Relaxed crystal structures

InTaO4 (P2/c), relaxed in B3LYP:
{"group": "P2/c", "cell": {"a": 4.868, "b": 5.861, "c": 5.214, "beta": 91.31}, "sites": [["In", "2e", 0, 0.1754, 0.25], ["Ta", "2f", 0.5, 0.6715, 0.25], ["O", "4g", 0.24, 0.1237, 0.6002], ["O", "4g", 0.2877, 0.3949, 0.0644]]}
